Relaxed structures from a DFT study of amorphous Al3Li; melt-quenched

They can include metastable forms, forms that only their symmetry keeps from distorting, and reference structures, such as a clean host or a free molecule. Many lattices were held, and may come from another functional. Learned potentials proposed many of the starting structures, and made any amorphous part.

A cell of the glass (105 Al and 35 Li atoms), relaxed in PBEsol with its volume free:
140
Lattice="13.3779 0 0 0 13.3779 0 0 0 13.3779" pbc="T T T"
Li 11.48 2.647 0.022
Al 6.518 5.72 0.049
Li 2.614 0.187 0.102
Al 7.64 2.458 0.108
Al 2.344 8.809 0.199
Al 10.813 8.966 0.2
Al 0.907 11.115 0.169
Al 12.608 6.989 0.59
Al 4.049 10.862 0.767
Al 5.491 0.89 0.883
Al 9.154 11.156 0.925
Li 0.302 4.669 1.224
Al 10.982 5.01 1.253
Al 6.54 11.895 1.287
Al 0.867 2.079 1.527
Li 3.879 5.562 1.482
Al 11.826 11.473 1.51
Al 8.487 8.47 1.662
Li 8.522 0.35 2.013
Al 8.535 5.754 2.014
Al 6.418 3.845 2.074
Al 11.497 0.887 2.244
Al 3.756 2.527 2.191
Al 1.479 6.982 2.174
Al 13.067 9.13 2.242
Al 6.146 9.47 2.231
Al 3.732 8.566 2.507
Al 2.044 10.729 2.547
Al 0.626 12.949 2.476
Al 10.792 7.326 2.65
Al 3.564 13.085 2.638
Li 9.18 2.969 2.679
Li 6.066 6.793 2.802
Al 12.275 3.295 3.074
Li 10.394 9.859 3.134
Li 1.86 4.31 3.49
Al 7.966 11.203 3.515
Al 6.143 13.287 3.483
Al 12.828 5.863 3.716
Al 10.432 12.417 3.799
Al 1.985 1.507 4.016
Al 4.665 4.454 4.031
Al 4.451 10.887 4.024
Al 3.284 6.671 4.249
Al 10.261 4.938 4.287
Al 1.525 8.878 4.334
Al 6.442 2.33 4.375
Al 7.523 4.885 4.42
Li 8.637 7.49 4.519
Li 12.788 10.996 4.514
Al 12.906 0.454 4.795
Al 2.004 12.094 4.928
Al 8.508 0.477 5.03
Al 6.5 9.315 5.014
Li 12.095 8.302 5.063
Al 10.844 2.132 5.152
Al 4.293 0.372 5.36
Al 5.754 6.626 5.665
Li 0.243 3.444 5.759
Al 1.026 6.621 5.768
Al 6.491 11.96 5.804
Al 3.47 2.872 5.852
Li 3.839 8.71 6.049
Li 9.1 10.367 5.969
Li 8.516 2.972 6.192
Al 11.766 5.877 6.337
Al 5.905 3.995 6.46
Al 10.821 12.754 6.454
Al 1.72 0.956 6.649
Li 3.39 5.427 6.706
Al 4 11.479 6.773
Al 6.433 1.181 6.93
Al 9.062 5.567 6.862
Al 1.38 9.816 6.855
Al 0.153 12.21 6.974
Al 7.619 7.95 7.125
Al 12.469 1.357 7.397
Al 11.797 10.236 7.375
Al 11.004 3.628 7.586
Al 8.31 12.613 7.635
Li 10.206 7.995 7.671
Al 12.968 7.853 7.827
Li 6.482 10.262 7.916
Al 0.526 5.271 8.018
Al 3.951 0.899 8.187
Al 2.331 3.233 8.286
Al 5.179 7.687 8.35
Li 6.805 5.551 8.407
Li 2.28 7.305 8.374
Li 10.077 1.243 8.63
Li 2.167 12.033 8.739
Al 3.453 9.669 8.798
Al 9.549 10.563 8.818
Al 5.735 2.922 8.887
Al 8.539 3.54 8.958
Li 11.432 5.881 9.11
Li 1.002 0.875 9.211
Al 4.32 5.305 9.332
Al 12.097 12.232 9.279
Al 4.859 11.979 9.359
Al 7.457 0.859 9.535
Al 13.071 3.217 9.465
Li 0.628 9.846 9.647
Al 7.941 8.621 9.812
Al 8.86 6.029 10.123
Li 11.351 8.873 10.147
Al 7.269 11.45 10.3
Al 1.862 4.946 10.437
Al 0.18 7.069 10.387
Li 10.721 3.895 10.64
Al 9.734 12.695 10.574
Al 3.693 2.92 10.726
Al 5.395 9.44 10.691
Al 3.266 0.243 10.785
Li 11.903 1.034 10.94
Al 6.192 6.815 10.856
Al 3.067 7.83 10.993
Li 6.729 4.123 11.115
Al 0.778 12.498 11.177
Al 9.191 1.93 11.403
Li 2.94 10.741 11.443
Al 5.809 1.416 11.508
Al 9.329 10.187 11.627
Li 0.977 2.092 11.725
Al 10.96 6.566 11.804
Al 12.966 4.722 11.941
Al 4.119 5.484 12.038
Al 11.802 11.274 12.01
Al 5.192 12.212 12.157
Al 13.297 8.938 12.276
Al 8.465 7.573 12.472
Li 7.77 13.046 12.536
Al 9.039 4.704 12.734
Al 1.622 6.351 12.824
Al 6.958 9.953 12.875
Al 10.328 0.066 13.221
Li 5.013 3.322 13.235
Li 2.375 3.724 13.211
Al 5.017 8.066 13.236
Al 13.011 0.169 13.368

A cell of the glass (105 Al and 35 Li atoms), relaxed in PBEsol with its volume free:
140
Lattice="13.3471 0 0 0 13.3471 0 0 0 13.3471" pbc="T T T"
Al 12.914 4.698 -0.001
Al 12.972 2.107 0.079
Al 8.46 3.33 0.248
Al 4.731 3.568 0.175
Li 10.436 1.011 0.432
Al 8.451 12.537 0.528
Li 10.546 5.931 0.61
Al 6.488 1.401 0.704
Al 6.645 10.345 0.701
Al 2.152 4.6 0.753
Al 2.392 11.83 0.798
Li 0.418 9.824 0.951
Li 11.138 11.5 1.124
Al 5.532 7.916 1.202
Al 1.61 1.046 1.331
Al 11.254 8.635 1.283
Al 5.007 12.423 1.27
Li 8.426 7.692 1.542
Al 10.974 3.403 1.603
Li 2.198 7.616 1.789
Al 4.431 5.515 1.996
Li 3.891 9.945 2.247
Al 6.424 3.623 2.353
Li 12.969 6.271 2.434
Al 8.542 1.559 2.462
Al 8.81 4.857 2.482
Al 0.242 12.225 2.524
Al 12.082 1.164 2.637
Al 3.319 2.722 2.587
Al 0.409 3.437 2.573
Al 9.102 10.105 2.667
Al 7.118 12.095 2.879
Al 6.677 6.406 3.216
Li 5.689 1.098 3.35
Al 10.394 7.051 3.3
Li 9.949 12.646 3.256
Al 6.367 9.426 3.369
Al 3.165 12.36 3.397
Al 2.23 5.366 3.481
Al 11.722 10.33 3.461
Al 4.247 7.501 3.927
Li 1.21 10.15 3.879
Al 1.216 0.954 3.978
Al 10.987 4.497 4.118
Al 8.406 8.196 4.604
Al 10.238 1.728 4.734
Al 4.892 3.762 4.658
Al 7.726 2.921 4.755
Al 12.472 8.047 4.771
Al 3.721 10.007 4.926
Li 7.893 0.233 4.968
Li 1.953 3.288 5.029
Li 1.778 7.654 4.951
Li 12.341 13.089 5.012
Al 3.646 1.101 5.077
Li 12.738 2.696 5.079
Al 8.427 5.42 5.129
Al 5.396 12.21 5.138
Li 8.094 10.864 5.21
Al 0.019 5.45 5.285
Al 5.816 6.234 5.794
Al 12.679 10.547 5.939
Al 1.891 12.085 5.93
Al 3.167 5.492 6.053
Al 10.568 6.639 6.134
Al 6.192 9.1 6.094
Al 10.223 9.324 6.334
Al 5.997 1.636 6.408
Al 10.206 3.84 6.706
Li 10.089 12.283 6.728
Al 1.304 1.211 6.803
Al 3.849 7.966 6.88
Al 3.619 3.031 7.037
Li 1.698 9.552 6.984
Al 11.591 1.449 7.131
Al 8.714 1.5 7.206
Al 8.025 7.198 7.162
Li 7.193 4.102 7.383
Al 4.086 10.992 7.368
Al 6.979 12.417 7.352
Al 1.233 6.68 7.536
Li 0.467 3.706 7.627
Al 12.544 8.454 7.577
Al 4.057 0.349 7.729
Al 12.938 12.417 7.726
Al 8.185 9.936 8.024
Al 12.057 5.714 8.112
Li 5.217 6.188 8.537
Al 5.61 9.144 8.751
Al 9.389 5.414 8.899
Li 10.992 10.636 8.905
Al 10.334 7.922 9.002
Li 2.664 4.809 9.07
Al 10.311 0.31 9.23
Li 6.799 1.078 9.248
Al 13.286 1.256 9.219
Li 2.376 2.099 9.217
Al 11.385 3.257 9.248
Li 2.086 12.459 9.16
Al 4.996 3.205 9.256
Al 0.613 10.035 9.363
Al 2.853 7.559 9.495
Al 5.334 12.009 9.506
Al 8.776 2.886 9.643
Al 7.627 7.502 9.785
Al 8.166 12.086 9.859
Li 13.141 7.528 10.044
Al 6.971 4.889 10.137
Al 3.377 10.105 10.112
Al 12.717 12.193 10.416
Al 4.332 0.973 10.593
Al 9.015 9.697 10.637
Al 0.19 3.331 10.947
Li 11.624 5.558 10.919
Al 5.177 7.746 11.051
Al 4.498 5.125 11.165
Al 6.253 10.271 11.31
Al 11.694 1.087 11.394
Li 1.523 5.715 11.526
Li 1.48 0.689 11.643
Al 8.829 1.019 11.586
Al 6.537 2.642 11.597
Al 2.796 3.136 11.698
Al 10.289 11.997 11.729
Al 8.924 5.516 11.759
Al 1.664 8.444 11.84
Li 12.169 9.853 11.802
Al 1.443 11.08 11.767
Al 10.388 7.769 11.931
Li 3.969 12.049 11.924
Al 6.453 13.007 11.919
Al 10.652 3.401 12.107
Al 7.54 8.069 12.405
Al 3.928 9.57 12.922
Al 3.614 6.782 13.013
Al 12.91 7.321 12.995
Li 13.068 12.701 13.179
Al 3.856 1.07 13.302
Li 6.598 5.566 13.332
Al 9.302 9.948 13.293

A cell of the glass (105 Al and 35 Li atoms), relaxed in PBEsol with its volume free:
140
Lattice="13.3809 0 0 0 13.3809 0 0 0 13.3809" pbc="T T T"
Al 3.633 7.532 0.002
Li 1.454 9.242 0.233
Al 6.595 4.045 0.311
Al 13.037 6.98 0.517
Li 8.169 7.084 0.518
Li 6.11 9.029 0.463
Al 11.242 8.965 0.472
Li 1.502 5.051 0.792
Al 13.041 11.231 0.779
Al 3.974 4.148 0.896
Al 9.295 4.397 0.85
Al 12.013 4.434 0.939
Al 3.015 1.506 0.995
Al 8.331 13.152 1.026
Al 5.55 11.952 1.102
Al 5.945 1.44 1.219
Al 2.316 11.912 1.189
Al 0.365 2.341 1.388
Al 10.729 2.105 1.492
Al 10.45 11.371 1.626
Al 5.562 6.395 1.731
Al 3.711 9.617 1.924
Al 7.874 10.659 2.02
Li 10.573 6.632 2.122
Al 1.821 7.476 2.244
Al 12.406 0.095 2.303
Al 8.174 2.427 2.554
Al 12.905 9.072 2.706
Al 7.869 5.326 2.855
Al 2.363 3.19 2.959
Al 5.696 3.714 3.048
Al 7.248 8.136 2.966
Li 1.558 0.571 3.095
Al 13.157 5.59 3.093
Al 9.878 9.132 3.087
Al 9.899 0.078 3.333
Al 3.429 5.598 3.259
Al 4.299 1.226 3.398
Al 5.753 10.487 3.519
Al 0.473 11.542 3.531
Li 6.901 13.231 3.49
Al 3.37 11.977 3.603
Li 10.324 4.301 3.76
Li 12.746 2.829 3.914
Li 4.428 8.05 4.081
Al 2.062 9.507 4.086
Al 11.248 11.215 4.348
Al 11.607 7.432 4.52
Al 8.382 11.169 4.749
Li 5.964 6.05 4.791
Al 8.934 6.882 4.804
Al 0.984 7.152 4.883
Al 1.392 4.421 5.049
Al 8.873 1.752 5.084
Li 12.684 0.29 5.249
Li 4.037 3.648 5.193
Al 6.183 2.06 5.266
Li 2.228 1.609 5.493
Al 6.992 8.928 5.544
Al 13.082 9.521 5.642
Li 4.815 13.05 5.553
Al 4.195 10.287 5.675
Li 7.959 4.268 5.754
Al 12.318 5.182 5.782
Al 10.102 9.229 5.937
Al 3.285 6.113 6.042
Li 1.799 11.539 6.162
Al 10.17 12.914 6.226
Al 10.707 3.01 6.447
Al 7.429 13.293 6.493
Li 2.459 8.59 6.591
Al 0.026 2.833 6.81
Al 5.04 7.824 7.083
Al 6.168 11.094 7.148
Al 9.974 5.593 7.235
Al 7.52 6.796 7.16
Al 11.878 7.555 7.329
Al 4.218 1.926 7.412
Li 12.583 11.638 7.419
Al 2.437 3.961 7.52
Li 5.321 4.765 7.537
Al 1.01 6.509 7.588
Al 8.8 10.844 7.573
Li 1.335 0.634 7.942
Al 6.813 2.333 7.958
Li 3.916 12.641 7.961
Al 11.876 0.969 8.07
Al 9.141 1.068 8.246
Al 0.633 9.169 8.361
Al 12.431 4.86 8.534
Al 9.425 8.164 8.509
Al 3.992 9.871 8.521
Al 7.926 4.657 8.848
Al 6.797 9.226 8.924
Al 10.324 3.316 9.097
Al 11.529 9.765 9.112
Li 3.286 6.999 9.201
Al 1.76 11.482 9.155
Al 10.447 12.24 9.183
Li 7.161 12.572 9.4
Al 6.087 6.6 9.52
Li 0.189 2.504 9.819
Al 5.17 1.126 9.854
Al 3.186 2.991 9.904
Al 1.431 5.036 9.894
Li 12.849 7.212 9.956
Al 10.322 5.925 10.065
Al 13.017 12.948 10.212
Al 8.888 10.358 10.266
Li 5.767 3.994 10.427
Al 4.441 11.821 10.387
Al 2.344 0.486 10.497
Al 7.938 2.157 10.47
Al 10.721 1.143 10.697
Al 2.377 9.253 10.751
Al 5.011 8.663 10.98
Li 7.798 8.01 11.226
Al 10.503 8.447 11.212
Li 13.141 9.32 11.531
Al 8.07 5.128 11.577
Al 12.794 4.972 11.663
Al 8.906 12.727 11.66
Al 10.324 3.662 11.791
Al 3.523 5.094 11.769
Al 1.465 6.919 11.85
Al 6.587 10.84 11.758
Li 11.256 11.149 11.759
Li 1.487 11.527 11.909
Al 6.423 0.218 12.132
Al 4.598 2.374 12.297
Li 1.741 2.969 12.257
Al 5.815 6.378 12.326
Al 12.472 2.326 12.454
Al 3.755 13.105 12.63
Li 10.563 6.287 12.716
Al 3.922 10.388 12.761
Li 0.787 0.316 13.023
Al 8.91 10.053 12.968
Al 8.455 2.048 13.066
Li 11.119 0.012 13.196
